Relaxed structures from a DFT study of the C11b MoSi2(110) / 4 atomic planes of bcc Mo(110) / C11b MoSi2(110) junction

They can include metastable forms and reference structures, such as a clean host or a free molecule. Learned potentials proposed many of the starting structures, and made any amorphous part.

The stack (80 Mo and 80 Si atoms), relaxed in r2SCAN under constraints:
160
Lattice="4.4969 0 0 -0.0284 15.7 0 0 0 43" pbc="T T F"
Si 1.111 0.646 6.5
Mo 3.369 1.962 6.5
Si 1.131 3.279 6.5
Si 3.352 4.571 6.5
Mo 1.114 5.888 6.5
Si 3.372 7.204 6.5
Si 1.096 8.496 6.5
Mo 3.355 9.813 6.5
Si 1.117 11.129 6.5
Si 3.338 12.421 6.5
Mo 1.099 13.738 6.5
Si 3.358 15.054 6.5
Mo 0 0 8.765
Si 2.258 1.317 8.765
Si 4.48 2.608 8.765
Mo 2.241 3.925 8.765
Si 0.003 5.242 8.765
Si 2.224 6.533 8.765
Mo -0.014 7.85 8.765
Si 2.244 9.167 8.765
Si 4.466 10.458 8.765
Mo 2.227 11.775 8.765
Si -0.011 13.092 8.765
Si 2.21 14.383 8.765
Si 1.109 0.65 11.037
Mo 3.368 1.962 11.013
Si 1.131 3.275 11.037
Si 3.362 4.57 11.032
Mo 1.122 5.89 11.017
Si 3.378 7.203 11.035
Si 1.105 8.498 11.036
Mo 3.356 9.812 11.022
Si 1.109 11.127 11.035
Si 3.333 12.422 11.034
Mo 1.091 13.735 11.016
Si 3.348 15.055 11.032
Mo 4.479 0.011 13.279
Si 2.247 1.315 13.302
Si 4.486 2.611 13.302
Mo 2.255 3.916 13.279
Si 0.017 5.238 13.288
Si 2.265 6.535 13.29
Mo 0 7.855 13.293
Si 2.245 9.164 13.311
Si 4.47 10.46 13.311
Mo 2.217 11.769 13.291
Si 4.446 13.091 13.289
Si 2.196 14.389 13.289
Mo 1.192 5.86 15.45
Mo 1.022 13.766 15.449
Mo 3.361 1.963 15.531
Mo 3.365 9.811 15.527
Si 1.084 0.64 15.592
Si 1.144 3.287 15.588
Si 3.454 4.564 15.589
Si 3.471 7.145 15.591
Si 1.131 8.514 15.595
Si 1.098 11.109 15.592
Si 3.246 12.48 15.585
Si 3.25 15.061 15.592
Mo 2.183 4.268 17.821
Mo 2.174 7.475 17.792
Mo 0.041 12.113 17.781
Mo 2.265 13.719 17.848
Mo 0.027 15.322 17.825
Mo 4.446 5.866 17.855
Mo 4.476 8.999 17.948
Mo 2.248 1.141 17.957
Mo 4.481 2.754 17.958
Mo 2.243 10.59 17.95
Mo 4.482 1.168 20.117
Mo 2.226 2.716 20.118
Mo 4.453 4.292 20.096
Mo 2.196 5.868 20.071
Mo 4.461 7.429 20.082
Mo 2.246 9.011 20.11
Mo -0.005 10.565 20.107
Mo 2.26 12.146 20.078
Mo 0.016 13.708 20.065
Mo 2.242 15.287 20.089
Mo 2.235 1.147 22.314
Mo 4.455 2.728 22.332
Mo 2.202 4.288 22.315
Mo 4.46 5.869 22.288
Mo 2.208 7.423 22.288
Mo -0.006 9.005 22.317
Mo 2.263 10.567 22.324
Mo 0.014 12.141 22.296
Mo 2.25 13.718 22.279
Mo -0.003 15.266 22.284
Mo 2.209 5.844 24.442
Mo -0.001 13.676 24.435
Mo 2.233 15.289 24.448
Mo 4.471 7.434 24.452
Mo 0.015 10.57 24.541
Mo 4.45 1.113 24.584
Mo 2.201 2.718 24.55
Mo 4.415 4.324 24.606
Mo 2.277 8.962 24.615
Mo 2.289 12.164 24.564
Si 3.394 0.15 26.818
Si 1.207 1.424 26.817
Si 1.222 4.006 26.805
Si 3.375 5.376 26.796
Si 3.341 7.971 26.81
Si 0.995 9.342 26.813
Si 1.003 11.921 26.797
Si 3.305 13.204 26.796
Mo 3.44 2.717 26.949
Mo 1.108 6.671 26.87
Mo 3.269 10.624 26.946
Mo 1.089 14.528 26.868
Mo 0.008 0.775 29.121
Si 2.265 2.098 29.111
Si 0.016 3.396 29.108
Mo 2.247 4.716 29.105
Si -0.006 6.025 29.084
Si 2.22 7.32 29.087
Mo 4.463 8.63 29.105
Si 2.197 9.951 29.108
Si 4.444 11.249 29.106
Mo 2.204 12.57 29.116
Si 4.468 13.874 29.094
Si 2.21 15.169 29.097
Si 3.379 0.135 31.361
Si 1.113 1.431 31.367
Mo 3.37 2.75 31.382
Si 1.129 4.063 31.363
Si 3.353 5.359 31.361
Mo 1.106 6.673 31.375
Si 3.357 7.987 31.362
Si 1.084 9.283 31.363
Mo 3.339 10.596 31.38
Si 1.099 11.916 31.364
Si 3.329 13.21 31.359
Mo 1.091 14.523 31.384
Mo 4.489 0.786 33.632
Si 2.251 2.102 33.632
Si 4.472 3.394 33.632
Mo 2.233 4.711 33.632
Si -0.005 6.027 33.632
Si 2.216 7.319 33.632
Mo 4.475 8.636 33.632
Si 2.236 9.952 33.632
Si 4.458 11.244 33.632
Mo 2.219 12.561 33.632
Si -0.019 13.877 33.632
Si 2.202 15.169 33.632
Si 3.378 0.14 35.897
Si 1.103 1.431 35.897
Mo 3.361 2.748 35.897
Si 1.123 4.065 35.897
Si 3.344 5.356 35.897
Mo 1.106 6.673 35.897
Si 3.364 7.99 35.897
Si 1.089 9.281 35.897
Mo 3.347 10.598 35.897
Si 1.109 11.915 35.897
Si 3.33 13.206 35.897
Mo 1.092 14.523 35.897

The stack (80 Mo and 80 Si atoms), relaxed in r2SCAN under constraints:
160
Lattice="4.4969 0 0 -0.0284 15.7 0 0 0 43" pbc="T T F"
Si 1.111 0.646 6.5
Mo 3.369 1.962 6.5
Si 1.131 3.279 6.5
Si 3.352 4.571 6.5
Mo 1.114 5.888 6.5
Si 3.372 7.204 6.5
Si 1.096 8.496 6.5
Mo 3.355 9.813 6.5
Si 1.117 11.129 6.5
Si 3.338 12.421 6.5
Mo 1.099 13.738 6.5
Si 3.358 15.054 6.5
Mo 0 0 8.765
Si 2.258 1.317 8.765
Si 4.48 2.608 8.765
Mo 2.241 3.925 8.765
Si 0.003 5.242 8.765
Si 2.224 6.533 8.765
Mo -0.014 7.85 8.765
Si 2.244 9.167 8.765
Si 4.466 10.458 8.765
Mo 2.227 11.775 8.765
Si -0.011 13.092 8.765
Si 2.21 14.383 8.765
Si 1.102 0.647 11.042
Mo 3.359 1.962 11.013
Si 1.124 3.276 11.031
Si 3.359 4.574 11.03
Mo 1.123 5.889 11.013
Si 3.38 7.203 11.042
Si 1.109 8.496 11.04
Mo 3.36 9.813 11.019
Si 1.115 11.126 11.03
Si 3.338 12.425 11.03
Mo 1.093 13.737 11.018
Si 3.345 15.055 11.039
Mo 4.47 0.005 13.29
Si 2.222 1.308 13.302
Si 4.467 2.606 13.287
Mo 2.242 3.924 13.269
Si 0.015 5.246 13.286
Si 2.262 6.542 13.302
Mo 0.011 7.848 13.291
Si 2.26 9.16 13.312
Si -0.005 10.458 13.292
Mo 2.227 11.774 13.282
Si 4.456 13.093 13.289
Si 2.193 14.391 13.31
Mo 3.298 1.993 15.487
Si 1.075 3.297 15.535
Si 3.417 4.558 15.542
Mo 1.19 5.855 15.479
Mo 3.428 9.804 15.486
Mo 1.022 13.747 15.477
Si 1.16 11.095 15.551
Si 3.286 12.457 15.553
Si 1.006 0.666 15.65
Si 3.486 7.181 15.654
Si 1.204 8.507 15.654
Si 3.241 15.051 15.656
Mo -0.008 11.813 17.75
Mo 2.232 3.964 17.783
Mo 2.353 0.793 17.917
Mo 0.06 2.393 17.875
Mo 4.415 5.543 17.874
Mo 2.12 7.134 17.901
Mo 4.388 8.658 17.932
Mo 2.188 10.246 17.891
Mo 2.283 13.388 17.881
Mo 0.083 14.968 17.914
Mo 0.062 0.838 20.1
Mo 2.293 2.392 20.079
Mo 4.477 3.973 20.074
Mo 2.17 5.549 20.081
Mo 4.411 7.1 20.109
Mo 2.177 8.685 20.109
Mo 4.44 10.25 20.087
Mo 2.245 11.822 20.072
Mo 0.043 13.387 20.084
Mo 2.293 14.949 20.108
Mo 2.292 0.843 22.283
Mo 0.032 2.396 22.279
Mo 2.226 3.973 22.302
Mo 4.424 5.545 22.321
Mo 2.174 7.104 22.315
Mo 4.444 8.69 22.293
Mo 2.203 10.252 22.29
Mo 0 11.828 22.311
Mo 2.287 13.385 22.323
Mo 0.034 14.959 22.304
Mo 0.038 0.81 24.443
Mo 2.266 2.434 24.443
Mo 2.192 5.548 24.54
Mo 2.196 8.676 24.45
Mo 4.465 10.273 24.451
Mo 0.025 13.397 24.538
Mo 4.448 3.948 24.581
Mo 4.4 7.154 24.601
Mo 2.28 11.797 24.62
Mo 2.3 14.998 24.564
Si 3.333 0.346 26.8
Si 3.391 2.996 26.819
Si 1.205 4.269 26.812
Si 1.223 6.855 26.799
Si 3.378 8.222 26.797
Si 3.345 10.815 26.814
Si 0.998 12.185 26.813
Si 1.003 14.766 26.792
Mo 1.114 1.673 26.868
Mo 3.439 5.566 26.945
Mo 1.114 9.518 26.874
Mo 3.27 13.469 26.946
Si -0.001 1.021 29.093
Si 2.238 2.317 29.096
Mo 0.007 3.623 29.119
Si 2.264 4.945 29.108
Si 0.014 6.242 29.105
Mo 2.246 7.562 29.103
Si -0.006 8.871 29.085
Si 2.221 10.167 29.088
Mo 4.465 11.477 29.106
Si 2.198 12.799 29.107
Si 4.445 14.096 29.104
Mo 2.204 15.417 29.116
Si 3.357 0.356 31.358
Mo 1.119 1.669 31.383
Si 3.378 2.982 31.36
Si 1.113 4.277 31.365
Mo 3.37 5.597 31.38
Si 1.128 6.909 31.361
Si 3.352 8.205 31.361
Mo 1.106 9.519 31.375
Si 3.357 10.834 31.362
Si 1.084 12.13 31.363
Mo 3.339 13.442 31.38
Si 1.099 14.762 31.364
Si 0.009 1.023 33.631
Si 2.23 2.315 33.631
Mo 4.489 3.632 33.631
Si 2.25 4.948 33.631
Si 4.472 6.24 33.631
Mo 2.233 7.557 33.631
Si -0.005 8.873 33.631
Si 2.216 10.165 33.631
Mo 4.475 11.482 33.631
Si 2.236 12.798 33.631
Si 4.457 14.09 33.631
Mo 2.219 15.407 33.631
Si 3.358 0.353 35.896
Mo 1.12 1.669 35.896
Si 3.378 2.986 35.896
Si 1.102 4.278 35.896
Mo 3.361 5.594 35.896
Si 1.123 6.911 35.896
Si 3.344 8.203 35.896
Mo 1.105 9.519 35.896
Si 3.364 10.836 35.896
Si 1.088 12.128 35.896
Mo 3.347 13.444 35.896
Si 1.108 14.761 35.896

The stack (80 Mo and 80 Si atoms), relaxed in r2SCAN under constraints:
160
Lattice="4.4969 0 0 -0.0284 15.7 0 0 0 43" pbc="T T F"
Si 1.111 0.646 6.5
Mo 3.369 1.962 6.5
Si 1.131 3.279 6.5
Si 3.352 4.571 6.5
Mo 1.114 5.888 6.5
Si 3.372 7.204 6.5
Si 1.096 8.496 6.5
Mo 3.355 9.813 6.5
Si 1.117 11.129 6.5
Si 3.338 12.421 6.5
Mo 1.099 13.738 6.5
Si 3.358 15.054 6.5
Mo 0 0 8.765
Si 2.258 1.317 8.765
Si 4.48 2.608 8.765
Mo 2.241 3.925 8.765
Si 0.003 5.242 8.765
Si 2.224 6.533 8.765
Mo -0.014 7.85 8.765
Si 2.244 9.167 8.765
Si 4.466 10.458 8.765
Mo 2.227 11.775 8.765
Si -0.011 13.092 8.765
Si 2.21 14.383 8.765
Si 1.112 0.65 11.029
Mo 3.364 1.962 11.018
Si 1.118 3.28 11.04
Si 3.344 4.572 11.043
Mo 1.104 5.886 11.014
Si 3.365 7.201 11.031
Si 1.104 8.499 11.031
Mo 3.365 9.814 11.013
Si 1.125 11.128 11.042
Si 3.351 12.42 11.039
Mo 1.105 13.738 11.018
Si 3.357 15.05 11.029
Mo 0 0 13.28
Si 2.231 1.318 13.29
Si 4.464 2.616 13.312
Mo 2.216 3.929 13.292
Si 4.463 5.233 13.303
Si 2.212 6.53 13.288
Mo -0.014 7.85 13.27
Si 2.257 9.17 13.288
Si 0.006 10.467 13.303
Mo 2.253 11.772 13.291
Si 0.005 13.085 13.311
Si 2.238 14.383 13.29
Si 1.065 0.68 15.549
Mo 3.294 1.97 15.48
Mo 1.04 5.919 15.484
Si 3.313 7.22 15.539
Si 1.156 8.48 15.539
Mo 3.429 9.782 15.484
Mo 1.175 13.73 15.479
Si 3.405 15.02 15.549
Si 1.02 3.271 15.658
Si 3.242 4.591 15.655
Si 1.226 11.109 15.653
Si 3.449 12.429 15.657
Mo 2.249 -0.001 17.747
Mo -0.013 7.849 17.785
Mo 0.058 1.57 17.885
Mo 2.361 3.155 17.921
Mo 0.118 4.678 17.908
Mo 2.317 6.274 17.876
Mo 2.154 9.423 17.876
Mo 4.353 11.02 17.908
Mo 2.11 12.543 17.92
Mo 4.413 14.128 17.884
Mo 0.001 -0.001 20.071
Mo 2.313 1.566 20.086
Mo 0.082 3.129 20.105
Mo 2.334 4.72 20.102
Mo 0.066 6.273 20.085
Mo 2.236 7.849 20.075
Mo 4.406 9.424 20.085
Mo 2.137 10.978 20.101
Mo 4.389 12.568 20.104
Mo 2.157 14.132 20.086
Mo 2.249 -0.002 22.321
Mo 0.065 1.566 22.305
Mo 2.33 3.129 22.287
Mo 0.085 4.72 22.291
Mo 2.314 6.273 22.307
Mo -0.013 7.849 22.317
Mo 2.157 9.424 22.305
Mo 4.386 10.978 22.289
Mo 2.14 12.568 22.287
Mo 4.405 14.131 22.307
Mo 2.305 1.569 24.505
Mo 0.111 3.155 24.469
Mo 2.367 4.678 24.488
Mo 0.068 6.273 24.517
Mo 4.402 9.422 24.514
Mo 2.105 11.02 24.48
Mo 4.357 12.543 24.474
Mo 2.163 14.127 24.509
Mo 4.496 0 24.645
Mo 2.236 7.851 24.607
Si 3.27 3.281 26.735
Si 0.992 4.604 26.738
Si 3.473 11.122 26.738
Si 1.202 12.44 26.735
Si 3.315 0.691 26.843
Si 1.158 15.03 26.842
Mo 1.047 1.981 26.91
Mo 3.288 5.931 26.91
Si 1.062 7.232 26.852
Si 3.402 8.492 26.853
Mo 1.179 9.794 26.906
Mo 3.425 13.741 26.914
Mo 2.249 0.012 29.112
Si 4.48 1.329 29.102
Si 2.215 2.627 29.08
Mo 4.464 3.94 29.1
Si 2.214 5.245 29.089
Si 4.46 6.542 29.104
Mo 2.233 7.862 29.122
Si 0.008 9.182 29.104
Si 2.253 10.479 29.089
Mo 0.005 11.783 29.101
Si 2.254 13.096 29.081
Si -0.01 14.394 29.103
Si 1.095 4.584 31.35
Si 3.373 11.139 31.35
Si 3.36 0.661 31.363
Mo 1.115 1.974 31.374
Si 3.366 3.291 31.353
Mo 3.352 5.898 31.379
Si 1.116 7.213 31.361
Si 3.351 8.511 31.361
Mo 1.116 9.825 31.379
Si 1.102 12.432 31.353
Mo 3.353 13.75 31.374
Si 1.108 15.062 31.363
Mo 2.248 0.012 33.627
Si 0.009 1.328 33.627
Si 2.231 2.62 33.627
Mo 4.489 3.937 33.627
Si 2.251 5.253 33.627
Si 4.472 6.545 33.627
Mo 2.234 7.862 33.627
Si -0.005 9.178 33.627
Si 2.217 10.47 33.627
Mo 4.475 11.787 33.627
Si 2.237 13.103 33.627
Si 4.458 14.395 33.627
Si 3.358 0.658 35.892
Mo 1.12 1.974 35.892
Si 3.379 3.291 35.892
Si 1.103 4.583 35.892
Mo 3.361 5.899 35.892
Si 1.123 7.216 35.892
Si 3.344 8.508 35.892
Mo 1.106 9.824 35.892
Si 3.364 11.141 35.892
Si 1.089 12.433 35.892
Mo 3.347 13.749 35.892
Si 1.109 15.066 35.892

One of the parted halves (60 Mo and 40 Si atoms), relaxed in r2SCAN with the first 24 atoms held:
100
Lattice="4.4969 0 0 -0.0284 15.7 0 0 0 43" pbc="T T F"
Si 1.111 0.646 6.5
Mo 3.369 1.962 6.5
Si 1.131 3.279 6.5
Si 3.352 4.571 6.5
Mo 1.114 5.888 6.5
Si 3.372 7.204 6.5
Si 1.096 8.496 6.5
Mo 3.355 9.813 6.5
Si 1.117 11.129 6.5
Si 3.338 12.421 6.5
Mo 1.099 13.738 6.5
Si 3.358 15.054 6.5
Mo 0 0 8.765
Si 2.258 1.317 8.765
Si 4.48 2.608 8.765
Mo 2.241 3.925 8.765
Si 0.003 5.242 8.765
Si 2.224 6.533 8.765
Mo -0.014 7.85 8.765
Si 2.244 9.167 8.765
Si 4.466 10.458 8.765
Mo 2.227 11.775 8.765
Si -0.011 13.092 8.765
Si 2.21 14.383 8.765
Si 1.111 0.651 11.031
Mo 3.363 1.963 11.019
Si 1.118 3.28 11.039
Si 3.343 4.573 11.041
Mo 1.104 5.887 11.012
Si 3.365 7.202 11.03
Si 1.104 8.5 11.03
Mo 3.365 9.815 11.012
Si 1.125 11.129 11.041
Si 3.351 12.422 11.038
Mo 1.105 13.74 11.019
Si 3.357 15.051 11.031
Mo 0 0.002 13.285
Si 2.23 1.32 13.293
Si 4.463 2.617 13.311
Mo 2.215 3.931 13.289
Si 4.462 5.235 13.3
Si 2.211 6.532 13.286
Mo -0.014 7.852 13.269
Si 2.257 9.172 13.286
Si 0.006 10.469 13.299
Mo 2.253 11.773 13.289
Si 0.005 13.086 13.311
Si 2.237 14.384 13.293
Mo 3.294 1.981 15.483
Mo 1.039 5.92 15.481
Si 3.312 7.225 15.539
Si 1.158 8.482 15.542
Mo 3.43 9.785 15.479
Mo 1.173 13.725 15.485
Si 1.063 0.682 15.558
Si 1.019 3.274 15.649
Si 3.24 4.601 15.644
Si 1.229 11.104 15.643
Si 3.449 12.432 15.649
Si 3.403 15.024 15.557
Mo 2.25 0.009 17.751
Mo -0.013 7.859 17.781
Mo 0.042 1.576 17.887
Mo 2.337 3.161 17.922
Mo 0.095 4.684 17.903
Mo 2.301 6.28 17.872
Mo 2.172 9.436 17.872
Mo 4.375 11.032 17.9
Mo 2.135 12.554 17.923
Mo 4.426 14.141 17.889
Mo 0.001 0.007 20.071
Mo 2.29 1.577 20.087
Mo 0.049 3.142 20.105
Mo 2.299 4.725 20.1
Mo 0.038 6.277 20.077
Mo 2.236 7.857 20.067
Mo 4.435 9.437 20.077
Mo 2.173 10.99 20.1
Mo 4.423 12.574 20.104
Mo 2.181 14.137 20.087
Mo 2.251 0.007 22.318
Mo 0.023 1.577 22.317
Mo 2.282 3.146 22.324
Mo 0.033 4.72 22.321
Mo 2.266 6.288 22.31
Mo -0.012 7.857 22.308
Mo 2.207 9.426 22.31
Mo 4.44 10.995 22.321
Mo 2.191 12.569 22.324
Mo 4.449 14.138 22.317
Mo 0.003 0.007 24.445
Mo 2.268 1.573 24.429
Mo 0.03 3.142 24.435
Mo 2.272 4.722 24.434
Mo 0.01 6.293 24.426
Mo 2.237 7.857 24.433
Mo 4.464 9.42 24.426
Mo 2.201 10.991 24.434
Mo 4.443 12.57 24.435
Mo 2.205 14.14 24.429

One of the parted halves (20 Mo and 40 Si atoms), relaxed in r2SCAN with the first 24 atoms held:
60
Lattice="4.4969 0 0 -0.0284 15.7 0 0 0 43" pbc="T T F"
Mo 2.248 0.012 33.627
Si 0.009 1.328 33.627
Si 2.231 2.62 33.627
Mo 4.489 3.937 33.627
Si 2.251 5.253 33.627
Si 4.472 6.545 33.627
Mo 2.234 7.862 33.627
Si -0.005 9.178 33.627
Si 2.217 10.47 33.627
Mo 4.475 11.787 33.627
Si 2.237 13.103 33.627
Si 4.458 14.395 33.627
Si 3.358 0.658 35.892
Mo 1.12 1.974 35.892
Si 3.379 3.291 35.892
Si 1.103 4.583 35.892
Mo 3.361 5.899 35.892
Si 1.123 7.216 35.892
Si 3.344 8.508 35.892
Mo 1.106 9.824 35.892
Si 3.364 11.141 35.892
Si 1.089 12.433 35.892
Mo 3.347 13.749 35.892
Si 1.109 15.066 35.892
Si 3.341 0.649 26.842
Si 3.386 3.306 26.839
Si 1.084 4.573 26.839
Si 1.129 7.231 26.84
Si 3.325 8.5 26.84
Si 3.369 11.154 26.843
Si 1.071 12.425 26.842
Si 1.116 15.079 26.841
Mo 1.114 1.976 26.927
Mo 3.354 5.903 26.928
Mo 1.098 9.829 26.928
Mo 3.341 13.751 26.927
Mo 2.243 0.013 29.123
Si 0.008 1.332 29.078
Si 2.223 2.62 29.077
Mo 4.484 3.938 29.123
Si 2.249 5.257 29.078
Si 4.464 6.545 29.078
Mo 2.228 7.864 29.123
Si -0.007 9.182 29.078
Si 2.208 10.47 29.079
Mo 4.47 11.789 29.123
Si 2.235 13.107 29.079
Si 4.45 14.395 29.078
Si 3.363 0.662 31.359
Mo 1.118 1.975 31.374
Si 3.37 3.287 31.359
Si 1.107 4.587 31.359
Mo 3.359 5.9 31.373
Si 1.114 7.213 31.359
Si 3.348 8.512 31.359
Mo 1.104 9.825 31.374
Si 3.356 11.138 31.36
Si 1.093 12.437 31.359
Mo 3.345 13.75 31.374
Si 1.101 15.062 31.36
